Relaxed surfaces of Sr19Al9N9 (C2/m)

Miller indices refer to the conventional cell with roughly a = 54.0 Å, b = 7.4 Å, c = 9.6 Å, beta = 97.0°. A slab's termination, or an adsorbate's site, needn't be the most stable one. Unless it was free, the lattice is the bulk crystal's, which may come from another functional.

A (110) slab (36 Al, 36 N and 76 Sr atoms, net moment 4.5 μB), relaxed in r2SCAN+rVV10 with the first 60 atoms held:
148
Lattice="9.5549 0 0 -3.3819 27.1227 0 0 0 29.7618" pbc="T T F"
N 0.233 3.967 11.9
N 6.474 4.21 11.933
Sr -2.176 19.631 11.965
Sr 2.382 5.081 12.053
Sr 5.668 6.549 12.255
N 8 7.228 12.349
Al 2.825 17.223 12.324
Sr 1.159 21.558 12.371
Sr 4.788 22.429 12.4
Sr 0.903 8.068 12.465
N -0.078 10.169 12.754
Sr 4.709 10.35 12.779
Sr 6.173 25.88 12.899
Sr 7.996 12.165 13.029
N 3.087 12.279 13.045
Sr 1.403 14.295 13.322
Sr 1.385 2.215 13.352
Al -0.037 24.588 13.417
Sr 5.014 3.061 13.56
Sr 8.349 5.027 13.689
Al 5.074 16.915 13.683
Al 2.829 26.984 13.747
Al 0.959 18.272 13.87
Al 3.598 19.271 14.008
Sr 7.875 8.888 14.324
Al -1.721 22.814 14.496
Al 3.348 7.248 14.686
N 6.285 10.823 14.69
Sr 1.531 11.123 14.683
Al 2.366 24.496 14.728
Al 0.426 26.719 15.034
Sr 4.642 12.968 15.079
N -0.112 13.269 15.071
Al 2.825 16.844 15.076
Al 7.894 1.277 15.266
Sr -1.702 15.203 15.438
Al 2.575 4.82 15.754
Al 5.214 5.819 15.891
Al -0.037 24.23 16.015
Al 1.099 7.176 16.078
Sr -2.176 19.065 16.072
Sr 1.159 21.03 16.202
Al 2.829 26.626 16.345
Sr 4.77 9.796 16.439
Sr 4.788 21.876 16.41
N 3.086 11.812 16.717
Sr 7.732 11.926 16.733
Sr 6.173 25.334 16.863
Sr 1.464 13.742 16.983
N 6.251 13.923 17.008
Sr 5.271 16.024 17.297
Sr 1.385 1.663 17.361
Sr 5.014 2.534 17.391
Al 3.348 6.869 17.438
N -1.827 16.863 17.413
Sr 0.505 17.542 17.506
Sr 3.791 19.011 17.709
Sr 8.349 4.461 17.797
N -0.301 19.882 17.829
N 5.941 20.125 17.862
Sr 4.737 14.219 7.749
Al 2.522 17.327 7.907
Sr -1.48 16.446 7.997
Al 2.175 25.434 7.953
Al 3.905 0.362 8.243
N 0.915 16.766 8.376
Al -0.35 25.065 8.404
Sr -2.114 20.202 8.841
Al 6.403 0.585 8.861
Sr 1.204 22.112 8.887
Al 2.568 6.06 8.955
Al 5.143 6.783 9.041
Sr 4.604 10.835 9.046
Sr 4.771 23.013 9.13
Al 1.118 8.264 9.181
N 3.441 12.98 9.316
N 6.474 14.942 9.384
Sr 7.776 12.817 9.515
Sr 6.173 26.379 9.511
Sr 1.616 14.662 9.603
Sr 1.436 2.646 10.03
Sr 5.006 3.482 10.019
Sr 5.326 16.985 9.971
N -1.945 17.963 9.971
Sr 0.499 18.467 10.213
Al 3.407 8.143 10.349
N -0.294 20.905 10.413
Sr 8.358 5.506 10.471
Sr 3.808 20.022 10.467
N 5.942 21.159 10.481
N 2.87 22.278 10.681
Sr 7.781 9.319 10.826
N 6.248 11.39 10.877
Sr -1.817 23.054 10.891
N 5.424 24.485 10.981
Sr 1.531 11.54 11.139
Sr 2.838 24.834 11.123
N -0.092 13.724 11.165
Sr 4.716 13.477 11.322
N 0.745 0.617 11.425
Sr -1.56 15.746 11.399
Sr 3.317 0.272 11.458
Sr 8 2.088 11.722
N 3.314 2.806 11.737
N 2.859 21.286 18.025
Sr -1.827 22.003 18.04
N 5.428 23.475 18.337
Sr 2.856 23.82 18.303
Sr 7.733 8.346 18.363
Sr 1.457 10.615 18.44
N 6.265 10.367 18.597
Sr 4.642 12.552 18.623
Sr -0.047 26.381 18.639
N -2.633 26.729 18.781
Sr 7.99 1.038 18.871
N -0.075 12.702 18.885
Sr -1.608 14.773 18.935
N 3.303 1.814 19.081
N 0.231 2.932 19.28
N 6.467 3.187 19.349
Sr 2.365 4.069 19.295
Sr -2.184 18.586 19.29
Al 2.766 15.948 19.413
Sr 5.674 5.624 19.549
Sr 1.167 20.61 19.743
Sr 4.737 21.446 19.732
N 8.118 6.129 19.791
Sr 0.847 7.106 19.791
Sr 4.557 9.43 20.159
Sr 7.952 11.274 20.247
Sr 6.173 24.836 20.251
N -0.3 9.15 20.378
N 2.732 11.112 20.446
Sr 1.402 1.079 20.632
Al 5.055 15.827 20.58
Sr 1.569 13.256 20.716
Al 1.03 17.308 20.721
Al 3.605 18.031 20.807
Sr 4.969 1.979 20.875
Sr 8.287 3.889 20.92
Al -0.23 23.506 20.9
N 5.258 7.326 21.386
Al 3.141 26.149 21.358
Al 2.268 23.729 21.518
Sr 7.653 7.646 21.765
Al 0.616 25.78 21.809
Al 3.651 6.765 21.855
Sr 1.436 9.873 22.013

A (100) slab (18 Al, 18 N and 38 Sr atoms, net moment 2 μB), relaxed in r2SCAN+rVV10 with the first 46 atoms held:
74
Lattice="7.4033 0 0 0 9.5549 0 0 0 41.2021" pbc="T T F"
N 1.873 9.443 12.141
N 5.531 9.443 12.141
Sr 0 1.403 12.919
Sr 3.702 1.464 12.871
N 3.702 6.251 13.053
Sr 1.972 7.853 14.108
Sr 5.432 7.853 14.108
Sr 3.702 5.271 15.174
Al 0 5.074 15.564
Al 1.389 2.825 15.684
Al 6.014 2.825 15.684
N 3.702 7.728 16.022
Sr 3.702 0.505 16.707
Al 0 0.959 16.934
Al 0 3.598 17.943
Sr 2.073 7.379 18.02
Sr 5.33 7.379 18.02
Sr 3.702 3.791 18.19
N 3.702 9.254 19.069
N 3.702 5.941 19.314
Sr 1.934 1.159 19.984
Sr 5.47 1.159 19.984
N 3.702 2.848 20.492
Sr 2.024 4.788 20.851
Sr 5.38 4.788 20.851
Sr 3.702 7.735 21.196
Al 0 7.834 21.519
N 3.702 5.415 22.71
Sr 3.702 2.822 23.022
Al 1.311 9.517 23.129
Al 6.092 9.517 23.129
Al 0 2.366 23.216
Sr 2 6.173 24.338
Sr 5.403 6.173 24.338
Al 0 0.426 25.46
Al 1.311 2.829 25.548
Al 6.092 2.829 25.548
Sr 3.702 9.524 25.655
N 3.702 6.931 25.966
Al 0 4.512 27.157
Sr 3.702 4.611 27.48
Sr 2.024 7.559 27.825
Sr 5.38 7.559 27.825
N 3.702 9.498 28.185
Sr 1.934 1.632 28.692
Sr 5.47 1.632 28.692
Sr 1.744 8.02 7.847
Sr 5.659 8.02 7.847
N 0 9.32 8.79
Sr 0 4.798 8.949
Sr 3.702 4.82 8.891
N 1.85 6.282 9.591
N 5.554 6.282 9.591
Sr 1.745 1.484 9.991
Sr 5.658 1.484 9.991
N 3.702 3.095 10.818
N 0 3.114 10.854
Sr 0 7.969 10.862
Sr 3.702 7.772 11.06
Sr 1.932 4.628 11.837
Sr 5.471 4.628 11.837
N 3.702 6.405 29.276
N 3.702 3.068 29.7
Al 0 8.692 30.472
Sr 2.075 5.029 30.638
Sr 5.328 5.029 30.638
Sr 3.702 8.488 30.568
Al 0 1.561 31.655
Sr 3.702 2.531 32.252
N 3.702 4.942 32.443
Al 0 7.194 32.664
Al 1.398 9.361 32.998
Al 6.005 9.361 32.998
Sr 3.702 6.633 33.933

A (11-1) slab (36 Al, 36 N and 76 Sr atoms, net moment 5.6 μB), relaxed in r2SCAN+rVV10 with the first 50 atoms held:
148
Lattice="12.0874 0 0 -4.9405 26.8825 0 0 0 26.6902" pbc="T T F"
Sr 7.865 14.782 11.287
N 1.783 15.082 11.365
Sr -0.687 24.145 11.477
N -0.692 18.973 11.637
Sr 4.902 6.564 11.683
Sr 1.977 0.415 11.765
Sr -0.689 13.992 11.798
N 5.459 13.841 11.884
Sr 2.751 22.947 11.942
Sr 8.065 4.777 11.955
Al 5.863 20.905 11.972
Al -0.561 3.251 12.239
Al 9.392 1.642 12.295
N 5.647 4.281 12.334
Sr 5.668 1.753 12.43
N 9.107 12.639 12.435
Sr 3.139 12.934 12.367
Sr 3.086 3.927 12.484
N 0.514 22.048 12.474
Sr -1.966 21.004 12.646
Al 4.401 18.667 12.668
Sr 6.741 11.925 12.939
Al 7.029 18.557 12.951
Sr 1.15 19.703 13.042
Sr -1.653 17.105 13.141
Sr -1.784 10.707 13.549
Sr 7.499 8.11 13.648
Al 1.621 9.256 13.739
Sr 1.909 15.888 13.752
Sr 10.616 6.809 14.044
Al 4.249 9.146 14.022
N 8.136 5.765 14.216
Sr 5.564 23.886 14.207
Sr 5.511 14.879 14.323
N -0.457 15.173 14.255
Sr 2.982 26.06 14.26
N 3.003 23.532 14.357
Al -0.742 26.171 14.395
Al -2.876 24.562 14.451
Sr 5.899 4.866 14.748
Al 2.787 6.908 14.718
Sr 0.585 23.036 14.736
N 3.191 13.972 14.806
Sr 11.614 0.515 14.926
Sr 9.339 13.821 14.892
Sr 3.748 21.249 15.007
N 9.342 8.84 15.053
Sr 9.337 3.668 15.213
N 6.867 12.731 15.325
Sr 0.785 13.031 15.403
Sr 2.84 10.415 7.746
Sr -0.368 7.803 7.833
Sr 6.3 15.404 7.772
Sr 2.846 6.617 8.232
Al 5.846 8.672 8.201
Al 8.458 8.758 8.221
Sr -2.182 23.652 8.41
Sr -1.962 14.633 8.537
Sr 7.307 25.845 8.509
N 0.329 5.596 8.598
N 4.29 14.603 8.64
Al 3.745 25.955 8.592
N 7.303 23.37 8.687
Sr 4.954 22.938 8.8
Sr 10.24 4.644 8.858
Al 1.592 24.389 8.851
N 1.651 8.66 8.969
N 7.817 13.924 9.004
Sr 1.903 13.763 9.132
Sr 4.239 0.197 9.202
Al 7.308 6.615 9.205
Sr 7.978 21.088 9.162
Sr 1.623 3.556 9.428
N -0.62 12.749 9.507
Sr 5.441 12.668 9.543
Al 8.37 1.464 9.821
Sr 5.174 3.876 9.871
N 2.892 11.563 9.881
Sr 9.123 11.824 9.89
N -2.561 25.607 9.907
Sr 0.071 20.994 10.131
Al 11.057 1.567 10.24
Sr 0.497 10.666 10.22
Sr -2.627 18.124 10.207
N 3.14 5.408 10.375
Sr 0.571 17.012 10.417
Al 6.077 18.593 10.446
N -2.189 22.162 10.359
Al 9.442 7.901 10.526
Al 7.06 9.142 10.501
Al 3.774 19.937 10.451
N 3.642 2.014 10.725
Sr 3.568 9.487 10.735
N -1.778 16.016 10.691
Sr 0.909 6.698 10.829
Sr 4.197 15.81 10.766
Al 2.264 26.109 10.765
Sr -4.124 23.77 11.098
Al 4.968 26.139 11.094
Al 3.683 1.673 15.596
Sr 0.686 4.042 15.592
Al 6.385 1.705 15.923
Sr 4.453 12.003 15.923
Sr 7.74 21.116 15.861
N -1.66 11.797 15.999
Sr 5.082 18.325 15.955
N 5.008 25.798 15.965
Al 4.877 7.876 16.238
Al 2.573 9.219 16.244
Al 1.589 18.67 16.188
Al -0.794 19.914 16.164
N 10.839 5.65 16.331
Sr 8.079 10.801 16.273
N 5.508 22.404 16.316
Sr -0.811 9.688 16.483
Sr 8.153 17.147 16.471
Al -2.404 26.244 16.453
Sr 8.578 6.817 16.559
N 11.211 2.205 16.784
Sr -0.474 15.989 16.801
N 5.758 16.249 16.809
Sr 3.475 23.938 16.818
Al 0.282 26.348 16.868
Sr 3.209 15.145 17.147
N 9.27 15.063 17.184
Sr 7.025 24.257 17.263
Sr 9.351 0.734 17.489
Sr 0.673 6.724 17.528
Al 1.342 21.198 17.485
Sr 6.747 14.049 17.558
N 0.833 13.889 17.687
N 6.998 19.153 17.721
Al 7.062 3.425 17.837
Sr -1.589 23.168 17.834
Sr 3.698 4.872 17.887
N 1.348 4.441 18.002
Al 4.91 1.853 18.099
N 4.359 13.209 18.051
N -3.766 22.217 18.091
Sr 1.344 1.968 18.182
Sr -1.476 13.179 18.153
Sr 10.832 4.16 18.279
Al 0.19 19.056 18.469
Al 2.802 19.139 18.487
Sr 5.802 21.196 18.457
Sr 2.349 12.408 18.918
Sr 5.809 17.398 18.944
Sr -3.07 20.011 18.857

A (60-1) slab (36 Al, 36 N and 76 Sr atoms, net moment 2.6 μB), relaxed in r2SCAN+rVV10 with the first 60 atoms held:
148
Lattice="7.4033 0 0 3.7016 36.894 0 0 0 29.3209" pbc="T T F"
Sr 3.702 1.955 11.929
Sr 7.403 14.613 11.98
Sr 3.702 14.606 12.058
N 1.829 13.001 12.628
N 5.574 13.001 12.628
Al 3.702 33.654 12.592
Sr 3.702 11.011 12.741
Al 5.013 31.328 12.715
Al 9.794 31.328 12.715
Sr 7.403 33.957 12.741
N 7.403 36.558 12.724
Al 1.389 4.443 12.943
Al 6.014 4.443 12.943
Al 2.313 17.594 12.916
Al 5.091 17.594 12.916
Sr 7.403 11.026 13.118
N 7.403 22.373 13.135
Sr 7.403 24.974 13.118
Al 5.013 27.603 13.144
Al 9.794 27.603 13.144
N 1.873 9.035 13.231
N 5.531 9.035 13.231
Al 3.702 25.277 13.267
Sr 7.403 7.43 13.801
Sr 3.702 7.424 13.879
Al 3.702 19.769 13.901
Sr 7.403 20.081 13.93
Al 3.702 29.618 14.405
Al 7.403 2.989 14.662
Sr 5.775 36.514 14.659
Sr 9.032 36.514 14.659
Sr 7.403 29.447 14.87
Sr 5.725 22.702 15.028
Sr 9.081 22.702 15.028
Sr 3.702 3.138 15.073
Sr 1.73 13.344 15.133
Sr 5.673 13.344 15.133
Al 3.702 17.226 15.132
Sr 7.403 16.749 15.307
N 7.403 34.465 15.305
N 7.403 11.479 15.577
Sr 5.635 32.798 15.741
Sr 9.171 32.798 15.741
N 7.403 24.486 15.845
Sr 1.78 9.496 15.921
Sr 5.623 9.496 15.921
N 7.403 21.112 16.194
N 3.702 0.836 16.282
N 3.702 7.731 16.395
N 7.403 7.758 16.423
Sr 5.702 26.191 16.409
Sr 9.104 26.191 16.409
N 7.403 14.653 16.536
N 7.403 31.271 16.623
Sr 1.921 5.994 16.897
Sr 5.482 5.994 16.897
N 7.403 27.897 16.972
Sr 5.635 19.585 17.077
Sr 9.171 19.585 17.077
N 3.702 4.01 17.241
Sr 5.286 5.959 7.938
Sr 7.42 35.82 7.995
Sr 3.709 9.47 8.066
Sr 9.093 19.847 8.305
Sr 5.712 19.851 8.305
Sr 7.404 23.279 8.346
Sr 5.763 29.212 8.302
Sr 9.03 29.209 8.294
Al 3.702 23.172 8.366
Sr 2.253 2.644 8.602
N 7.401 18.041 8.564
N 4.117 4.052 8.682
Sr 1.744 15.896 8.816
Sr 5.647 15.912 8.828
Sr 5.678 2.334 8.906
N 7.399 30.852 9.105
N 7.4 27.699 9.274
N 4.042 7.49 9.377
N 3.757 0.805 9.517
N 3.695 14.437 9.56
N 7.396 14.381 9.571
N 7.404 21.108 9.563
Sr 5.712 32.588 9.632
Sr 9.089 32.577 9.627
Sr 1.946 12.624 9.903
Sr 5.441 12.646 9.886
N 7.404 34.387 9.937
Sr 5.662 26.057 10.045
Sr 9.141 26.059 10.045
N 3.7 10.584 10.123
N 7.402 24.398 10.498
Sr 3.581 5.403 10.594
Al 7.406 4.774 10.716
Sr 2.099 8.678 10.777
Sr 5.59 8.804 10.767
Sr 7.404 18.705 10.822
Sr 5.711 36.241 10.859
Sr 9.101 36.17 10.913
Al 3.702 19.009 11.179
Sr 5.764 22.376 11.238
Sr 9.043 22.376 11.238
Sr 7.402 29.364 11.209
Al 3.701 29.309 11.424
Al 7.426 2.252 11.957
Sr 7.406 35.615 17.512
N 7.403 17.933 17.609
Sr 5.598 29.735 17.578
Sr 1.975 2.197 17.672
Sr 5.426 2.196 17.674
Al 3.7 35.189 17.66
Al 3.698 11.865 17.765
Sr 7.406 12.389 17.781
Sr 7.397 23.036 17.797
Sr 8.924 29.761 17.862
Sr 1.626 15.763 18.222
Sr 5.772 15.757 18.221
Al 3.691 22.502 18.41
Al 3.666 32.688 18.691
Sr 7.408 7.945 19.092
Sr 3.706 7.997 19.13
N 1.813 6.352 19.378
N 5.595 6.357 19.374
Al 3.658 26.822 19.446
Sr 7.318 32.229 19.473
Sr 7.284 27.421 19.605
Sr 3.702 4.527 19.79
Al 4.994 24.48 19.78
Al 9.772 24.468 19.794
N 6.75 29.817 19.762
Al 5.123 34.887 19.88
Al 9.666 34.889 19.892
Al 2.367 11.905 20.006
Al 5.02 11.951 19.995
N 7.399 15.819 19.993
Al 3.697 20.287 20.023
N 1.853 2.502 20.114
N 5.559 2.516 20.117
Sr 7.398 18.167 20.121
Sr 7.397 4.599 20.264
Al 5.867 21.91 20.341
Al 8.923 21.9 20.339
Sr 7.403 1.05 20.713
Sr 3.709 1.181 20.948
Sr 4.77 30.034 21.018
Al 3.674 13.789 21.215
Al 3.691 33.239 21.293
Al 3.693 22.754 21.408
Sr 7.396 14.108 21.481
